Relaxed surfaces of Cu2Ga (P-62m)

Miller indices refer to the conventional cell with roughly a = 7.1 Å, c = 2.6 Å. A slab's termination, or an adsorbate's site, needn't be the most stable one. Unless it was free, the lattice is the bulk crystal's, which may come from another functional.

A (11-21) slab (24 Cu and 12 Ga atoms), relaxed in RPBE with the first 18 atoms held:
36
Lattice="7.7236 0 0 -2.4572 7.3223 0 0 0 21.6959" pbc="T T F"
Ga 5.266 3.743 9.229
Ga 1.873 6.184 9.229
Cu 3.859 1.482 9.528
Cu 0.178 4.13 9.528
Cu 4.508 6.267 9.711
Cu 6.585 1.7 9.889
Cu -0.483 6.784 9.889
Cu 2.91 4.047 10.067
Ga 1.405 1.953 10.308
Ga 5.266 0.163 11.388
Ga -1.521 5.045 11.388
Cu 4.795 2.784 11.687
Cu 1.114 5.432 11.687
Cu 0.178 0.247 11.869
Cu 2.91 0.763 12.048
Cu -0.202 3.002 12.048
Cu 3.847 5.349 12.226
Ga 2.341 3.255 12.467
Ga 4.328 2.42 6.934
Ga 0.917 4.873 6.934
Cu 2.931 0.138 7.483
Cu -0.801 2.823 7.483
Cu 3.494 4.857 7.647
Ga 0.445 0.619 7.728
Cu 5.655 0.439 7.802
Cu 1.95 2.711 7.848
Cu -1.383 5.501 7.802
Cu 5.738 4.176 13.795
Cu 2.134 6.768 13.795
Cu 1.108 1.541 13.858
Ga 6.277 1.641 14.016
Ga -0.441 6.473 14.016
Cu 3.833 2.08 14.121
Cu 0.752 4.296 14.121
Cu 4.789 6.658 14.214
Ga 3.304 4.593 14.733

A (11-21) slab (24 Cu and 12 Ga atoms), relaxed in RPBE with the first 18 atoms held:
36
Lattice="7.7236 0 0 -2.4572 7.3223 0 0 0 21.6959" pbc="T T F"
Ga 4.328 2.42 5.684
Ga 0.917 4.873 5.684
Cu 2.931 0.138 6.233
Cu -0.801 2.823 6.233
Cu 3.494 4.857 6.397
Ga 0.445 0.619 6.478
Cu 5.655 0.439 6.552
Cu 1.95 2.711 6.598
Cu -1.383 5.501 6.552
Ga 5.266 3.743 7.979
Ga 1.873 6.184 7.979
Cu 3.859 1.482 8.278
Cu 0.178 4.13 8.278
Cu 4.508 6.267 8.461
Cu 6.585 1.7 8.639
Cu -0.483 6.784 8.639
Cu 2.91 4.047 8.817
Ga 1.405 1.953 9.058
Ga 5.324 0.299 10.298
Ga -1.41 5.142 10.298
Cu 4.794 2.85 10.418
Cu 1.176 5.452 10.418
Cu 0.174 0.242 10.487
Cu 2.871 0.646 10.839
Cu -0.301 2.927 10.839
Cu 3.843 5.343 10.859
Ga 2.344 3.259 11.232
Cu 1.085 1.509 12.573
Cu 5.707 4.139 12.59
Cu 2.108 6.727 12.59
Cu 3.837 2.059 12.844
Cu 0.731 4.292 12.844
Ga 6.28 1.636 12.895
Ga -0.447 6.475 12.895
Cu 4.782 6.649 12.889
Ga 3.305 4.595 13.455

A (11-21) slab (24 Cu and 12 Ga atoms), relaxed in RPBE with the first 18 atoms held:
36
Lattice="7.7236 0 0 -2.4572 7.3223 0 0 0 21.6959" pbc="T T F"
Ga 3.304 4.593 5.713
Cu 4.789 6.658 6.231
Cu 3.833 2.08 6.325
Cu 0.752 4.296 6.325
Ga 6.277 1.641 6.43
Ga -0.441 6.473 6.43
Cu 1.108 1.541 6.588
Cu 5.738 4.176 6.651
Cu 2.134 6.768 6.651
Ga 2.341 3.255 7.979
Cu 3.847 5.349 8.22
Cu 2.91 0.763 8.398
Cu -0.202 3.002 8.398
Cu 0.178 0.247 8.577
Cu 4.795 2.784 8.759
Cu 1.114 5.432 8.759
Ga 5.266 0.163 9.058
Ga -1.521 5.045 9.058
Ga 1.341 1.864 10.23
Cu 2.863 3.981 10.378
Cu 6.56 1.725 10.509
Cu -0.452 6.768 10.509
Cu 3.834 1.503 10.85
Cu 0.205 4.113 10.85
Cu 4.55 6.326 10.838
Ga 5.222 3.746 11.283
Ga 1.89 6.143 11.283
Cu 5.647 0.479 12.624
Cu 1.938 2.694 12.638
Cu -1.343 5.506 12.624
Ga 0.436 0.606 12.788
Cu 3.471 4.827 12.827
Cu 2.93 0.148 12.944
Cu -0.792 2.825 12.944
Ga 4.309 2.394 13.534
Ga 0.899 4.846 13.534

A (11-21) slab with H added as an adsorbate (24 Cu, 12 Ga and 1 H atoms), relaxed in RPBE with the first 18 atoms held:
37
Lattice="7.7236 0 0 -2.4572 7.3223 0 0 0 21.6959" pbc="T T F"
Ga 4.328 2.42 5.684
Ga 0.917 4.873 5.684
Cu 2.931 0.138 6.233
Cu -0.801 2.823 6.233
Cu 3.494 4.857 6.397
Ga 0.445 0.619 6.478
Cu 5.655 0.439 6.552
Cu 1.95 2.711 6.598
Cu -1.383 5.501 6.552
Ga 5.266 3.743 7.979
Ga 1.873 6.184 7.979
Cu 3.859 1.482 8.278
Cu 0.178 4.13 8.278
Cu 4.508 6.267 8.461
Cu 6.585 1.7 8.639
Cu -0.483 6.784 8.639
Cu 2.91 4.047 8.817
Ga 1.405 1.953 9.058
Ga -1.457 5.068 10.213
Ga 5.35 0.3 10.29
Cu 1.145 5.504 10.372
Cu 0.238 0.242 10.529
Cu 4.728 2.807 10.48
Cu 2.901 0.715 10.78
Cu 3.829 5.352 10.817
Cu -0.321 2.896 10.862
Ga 2.292 3.302 11.178
Cu 2.021 6.768 12.547
Cu 5.592 4.183 12.558
Cu 1.069 1.579 12.683
Ga -0.581 6.48 12.709
Cu 0.659 4.356 12.775
Cu 4.659 6.738 12.84
Ga 6.146 1.705 12.859
Cu 3.64 2.103 13.004
Ga 3.221 4.697 13.418
H 2.258 1.612 13.859

A (11-21) slab with H added as an adsorbate (24 Cu, 12 Ga and 1 H atoms), relaxed in RPBE with the first 18 atoms held:
37
Lattice="7.7236 0 0 -2.4572 7.3223 0 0 0 21.6959" pbc="T T F"
Ga 3.304 4.593 5.713
Cu 4.789 6.658 6.231
Cu 3.833 2.08 6.325
Cu 0.752 4.296 6.325
Ga 6.277 1.641 6.43
Ga -0.441 6.473 6.43
Cu 1.108 1.541 6.588
Cu 5.738 4.176 6.651
Cu 2.134 6.768 6.651
Ga 2.341 3.255 7.979
Cu 3.847 5.349 8.22
Cu 2.91 0.763 8.398
Cu -0.202 3.002 8.398
Cu 0.178 0.247 8.577
Cu 4.795 2.784 8.759
Cu 1.114 5.432 8.759
Ga 5.266 0.163 9.058
Ga -1.521 5.045 9.058
Ga 1.376 1.887 10.193
Cu 2.894 3.994 10.409
Cu 6.603 1.684 10.473
Cu -0.485 6.739 10.577
Cu 4.535 6.294 10.739
Cu 3.825 1.47 10.826
Cu 0.18 4.124 10.864
Ga 5.245 3.695 11.214
Ga 1.935 6.114 11.266
Cu 5.671 0.479 12.574
Cu 1.99 2.758 12.59
Ga 0.485 0.615 12.68
Cu -1.485 5.454 12.775
Cu 2.953 0.093 12.918
Cu -0.765 2.784 12.892
Cu 3.626 4.896 12.931
Ga 4.305 2.345 13.501
Ga 0.9 4.849 13.497
H 4.939 5.432 13.839

A (11-21) slab with H added as an adsorbate (24 Cu, 12 Ga and 1 H atoms), relaxed in RPBE with the first 18 atoms held:
37
Lattice="7.7236 0 0 -2.4572 7.3223 0 0 0 21.6959" pbc="T T F"
Ga 3.304 4.593 5.713
Cu 4.789 6.658 6.231
Cu 3.833 2.08 6.325
Cu 0.752 4.296 6.325
Ga 6.277 1.641 6.43
Ga -0.441 6.473 6.43
Cu 1.108 1.541 6.588
Cu 5.738 4.176 6.651
Cu 2.134 6.768 6.651
Ga 2.341 3.255 7.979
Cu 3.847 5.349 8.22
Cu 2.91 0.763 8.398
Cu -0.202 3.002 8.398
Cu 0.178 0.247 8.577
Cu 4.795 2.784 8.759
Cu 1.114 5.432 8.759
Ga 5.266 0.163 9.058
Ga -1.521 5.045 9.058
Ga 1.368 1.874 10.158
Cu 2.852 4.007 10.349
Cu 6.579 1.712 10.488
Cu -0.44 6.761 10.492
Cu 0.191 4.094 10.841
Cu 4.506 6.295 10.829
Cu 3.835 1.502 10.851
Ga 5.204 3.699 11.263
Ga 1.892 6.149 11.284
Cu 5.618 0.539 12.633
Ga 0.447 0.561 12.567
Cu 1.832 2.714 12.556
Cu -1.363 5.465 12.576
Cu 3.46 4.801 12.804
Cu 2.912 0.131 12.924
Cu -0.771 2.824 12.943
Ga 4.078 2.405 13.533
Ga 0.871 4.879 13.53
H 5.889 1.78 13.855

A (11-21) slab with CH3 added as an adsorbate (1 C, 24 Cu, 12 Ga and 3 H atoms), relaxed in RPBE with the first 18 atoms held:
40
Lattice="7.7236 0 0 -2.4572 7.3223 0 0 0 21.6959" pbc="T T F"
Ga 3.304 4.593 5.713
Cu 4.789 6.658 6.231
Cu 3.833 2.08 6.325
Cu 0.752 4.296 6.325
Ga 6.277 1.641 6.43
Ga -0.441 6.473 6.43
Cu 1.108 1.541 6.588
Cu 5.738 4.176 6.651
Cu 2.134 6.768 6.651
Ga 2.341 3.255 7.979
Cu 3.847 5.349 8.22
Cu 2.91 0.763 8.398
Cu -0.202 3.002 8.398
Cu 0.178 0.247 8.577
Cu 4.795 2.784 8.759
Cu 1.114 5.432 8.759
Ga 5.266 0.163 9.058
Ga -1.521 5.045 9.058
Ga 1.345 1.886 10.206
Cu 2.904 3.996 10.329
Cu 6.571 1.741 10.439
Cu -0.465 6.782 10.492
Cu 3.815 1.486 10.832
Cu 0.222 4.119 10.8
Cu 4.552 6.292 10.81
Ga 1.893 6.147 11.22
Ga 5.177 3.635 11.42
Cu 5.619 0.562 12.545
Cu 2.034 2.666 12.563
Cu -1.303 5.459 12.566
Ga 0.435 0.536 12.719
Cu -0.653 2.786 12.837
Cu 3.456 4.866 12.776
Cu 2.946 0.128 12.919
Ga 0.949 4.806 13.458
Ga 4.239 2.298 13.817
C 4.481 2.628 15.795
H 5.067 3.542 15.952
H 5.005 1.773 16.24
H 3.491 2.74 16.256

A (11-21) slab with CH3 added as an adsorbate (1 C, 24 Cu, 12 Ga and 3 H atoms), relaxed in RPBE with the first 18 atoms held:
40
Lattice="7.7236 0 0 -2.4572 7.3223 0 0 0 21.6959" pbc="T T F"
Ga 4.328 2.42 5.684
Ga 0.917 4.873 5.684
Cu 2.931 0.138 6.233
Cu -0.801 2.823 6.233
Cu 3.494 4.857 6.397
Ga 0.445 0.619 6.478
Cu 5.655 0.439 6.552
Cu 1.95 2.711 6.598
Cu -1.383 5.501 6.552
Ga 5.266 3.743 7.979
Ga 1.873 6.184 7.979
Cu 3.859 1.482 8.278
Cu 0.178 4.13 8.278
Cu 4.508 6.267 8.461
Cu 6.585 1.7 8.639
Cu -0.483 6.784 8.639
Cu 2.91 4.047 8.817
Ga 1.405 1.953 9.058
Ga 5.314 0.271 10.244
Cu 4.745 2.816 10.326
Cu 1.258 5.446 10.344
Cu 0.157 0.254 10.466
Ga -1.297 5.229 10.498
Cu 2.862 0.638 10.711
Cu -0.321 2.907 10.779
Cu 3.919 5.329 10.836
Ga 2.423 3.379 11.438
Cu 1.097 1.561 12.496
Cu 5.555 3.889 12.514
Cu 2.322 6.555 12.54
Cu 0.462 4.468 12.621
Cu 3.873 1.781 12.738
Ga 6.332 1.437 12.793
Cu 5.087 6.497 12.835
Ga -0.119 6.833 13.088
Ga 3.556 4.664 13.829
C 3.026 4.25 15.725
H 2.33 3.401 15.751
H 2.548 5.133 16.171
H 3.933 3.995 16.293
